Relaxed crystal structures

K2Cr4O13 (Pc), relaxed in r2SCAN+U:
{"group": "Pc", "cell": {"a": 8.652, "b": 7.508, "c": 9.291, "beta": 93.09}, "sites": [["K", "2a", 0, 0.0968, 0], ["K", "2a", 0.2545, 0.399, 0.6347], ["Cr", "2a", 0.2887, 0.0673, 0.2766], ["Cr", "2a", 0.617, 0.3927, 0.9928], ["Cr", "2a", 0.6352, 0.072, 0.2322], ["Cr", "2a", 0.9439, 0.4295, 0.3687], ["O", "2a", 0.0913, 0.4403, 0.8873], ["O", "2a", 0.1481, 0.0682, 0.7415], ["O", "2a", 0.2727, 0.2381, 0.1737], ["O", "2a", 0.2923, 0.123, 0.4426], ["O", "2a", 0.4669, 0.0475, 0.74], ["O", "2a", 0.4652, 0.3979, 0.8911], ["O", "2a", 0.5982, 0.4705, 0.6179], ["O", "2a", 0.6375, 0.2161, 0.3545], ["O", "2a", 0.6394, 0.1753, 0.0637], ["O", "2a", 0.7791, 0.0558, 0.7547], ["O", "2a", 0.7766, 0.4344, 0.8993], ["O", "2a", 0.9294, 0.351, 0.2082], ["O", "2a", 0.9626, 0.2726, 0.4842]]}

K2Cr4O13 (Pc), relaxed in r2SCAN:
{"group": "Pc", "cell": {"a": 8.648, "b": 7.506, "c": 9.291, "beta": 93.05}, "sites": [["K", "2a", 0, 0.0965, 0], ["K", "2a", 0.2543, 0.3992, 0.6343], ["Cr", "2a", 0.2888, 0.067, 0.2766], ["Cr", "2a", 0.6167, 0.3925, 0.9926], ["Cr", "2a", 0.6352, 0.0719, 0.232], ["Cr", "2a", 0.9438, 0.4296, 0.3685], ["O", "2a", 0.0911, 0.4399, 0.8871], ["O", "2a", 0.1481, 0.0683, 0.7414], ["O", "2a", 0.2729, 0.238, 0.174], ["O", "2a", 0.2921, 0.1224, 0.4427], ["O", "2a", 0.467, 0.0479, 0.7399], ["O", "2a", 0.4648, 0.3976, 0.8912], ["O", "2a", 0.5979, 0.4704, 0.6176], ["O", "2a", 0.6375, 0.2158, 0.3543], ["O", "2a", 0.6395, 0.1752, 0.0635], ["O", "2a", 0.7793, 0.056, 0.7544], ["O", "2a", 0.7761, 0.4344, 0.8988], ["O", "2a", 0.9296, 0.351, 0.208], ["O", "2a", 0.9626, 0.2729, 0.484]]}

PtCrSbO6 (P42nm), relaxed in r2SCAN+U:
{"group": "P4_2nm", "cell": {"a": 4.579, "c": 9.303}, "sites": [["Pt", "2a", 0, 0, 0], ["Cr", "2a", 0, 0, 0.3335], ["Sb", "2a", 0, 0, 0.6657], ["O", "4c", 0.1924, 0.1924, 0.1694], ["O", "4c", 0.1917, 0.1917, 0.4995], ["O", "4c", 0.194, 0.194, 0.8314]]}

PtCrSbO6 (P21), relaxed in r2SCAN+U:
{"group": "P2_1", "cell": {"a": 13.83, "b": 4.553, "c": 6.194, "beta": 90.26}, "sites": [["Pt", "2a", 0.0817, 0, 0.1283], ["Pt", "2a", 0.0822, 0.0003, 0.6242], ["Cr", "2a", 0.4165, -0.0031, 0.1261], ["Sb", "2a", 0.4161, -0.005, 0.626], ["Sb", "2a", 0.7512, -0.0046, 0.1183], ["Cr", "2a", 0.7509, -0.005, 0.625], ["O", "2a", 0.1913, 0.2849, 0.1282], ["O", "2a", 0.1915, 0.2898, 0.6284], ["O", "2a", 0.9682, 0.7329, 0.1253], ["O", "2a", 0.9683, 0.7324, 0.6235], ["O", "2a", 0.5223, 0.2958, 0.1286], ["O", "2a", 0.5224, 0.2904, 0.6234], ["O", "2a", 0.3101, 0.6988, 0.1244], ["O", "2a", 0.3091, 0.6999, 0.6296], ["O", "2a", 0.8606, 0.2841, 0.1231], ["O", "2a", 0.8604, 0.2796, 0.6239], ["O", "2a", 0.6444, 0.7021, 0.1251], ["O", "2a", 0.6445, 0.696, 0.6197]]}

LaCrO4Cl (C2/m), relaxed in r2SCAN+U:
{"group": "C2/m", "cell": {"a": 10.296, "b": 7.447, "c": 6.841, "beta": 104.2}, "sites": [["La", "4i", 0.2257, 0, 0.1276], ["Cr", "4i", 0.3631, 0, 0.7372], ["Cl", "4i", 0.0215, 0, 0.7603], ["O", "4i", 0.2863, 0, 0.5009], ["O", "4i", 0.4769, 0, 0.2387], ["O", "8j", 0.1821, 0.3253, 0.1422]]}

LaCrO4Cl (P21/c), relaxed in r2SCAN+U:
{"group": "P2_1/n", "cell": {"a": 4.783, "b": 12.922, "c": 7.899, "beta": 104.68}, "sites": [["La", "4e", 0.1119, 0.9343, 0.7576], ["Cr", "4e", 0.5134, 0.8588, 0.4034], ["O", "4e", 0.4263, 0.8486, 0.589], ["O", "4e", 0.5371, 0.7465, 0.3139], ["O", "4e", 0.2873, 0.9347, 0.2725], ["O", "4e", 0.8353, 0.9184, 0.4476], ["Cl", "4e", 0.293, 0.1035, 0.007]]}

Rb2BaCr2O8 (R-3m), relaxed in r2SCAN+U:
{"group": "R-3m", "cell": {"a": 5.789, "c": 22.316}, "sites": [["Rb", "6c", 0, 0, 0.2007], ["Ba", "3a", 0, 0, 0], ["Cr", "6c", 0, 0, 0.4027], ["O", "6c", 0, 0, 0.3294], ["O", "18h", 0.1548, 0.8452, 0.5731]]}

K2CrO4 (Pnma), no spin, relaxed in r2SCAN+U:
{"group": "Pnma", "cell": {"a": 7.634, "b": 5.861, "c": 10.346}, "sites": [["K", "4c", 0.6635, 0.25, 0.416], ["K", "4c", 0.9881, 0.25, 0.698], ["Cr", "4c", 0.2284, 0.25, 0.4216], ["O", "4c", 0.0142, 0.25, 0.4195], ["O", "4c", 0.301, 0.25, 0.5715], ["O", "8d", 0.303, 0.0216, 0.3482]]}
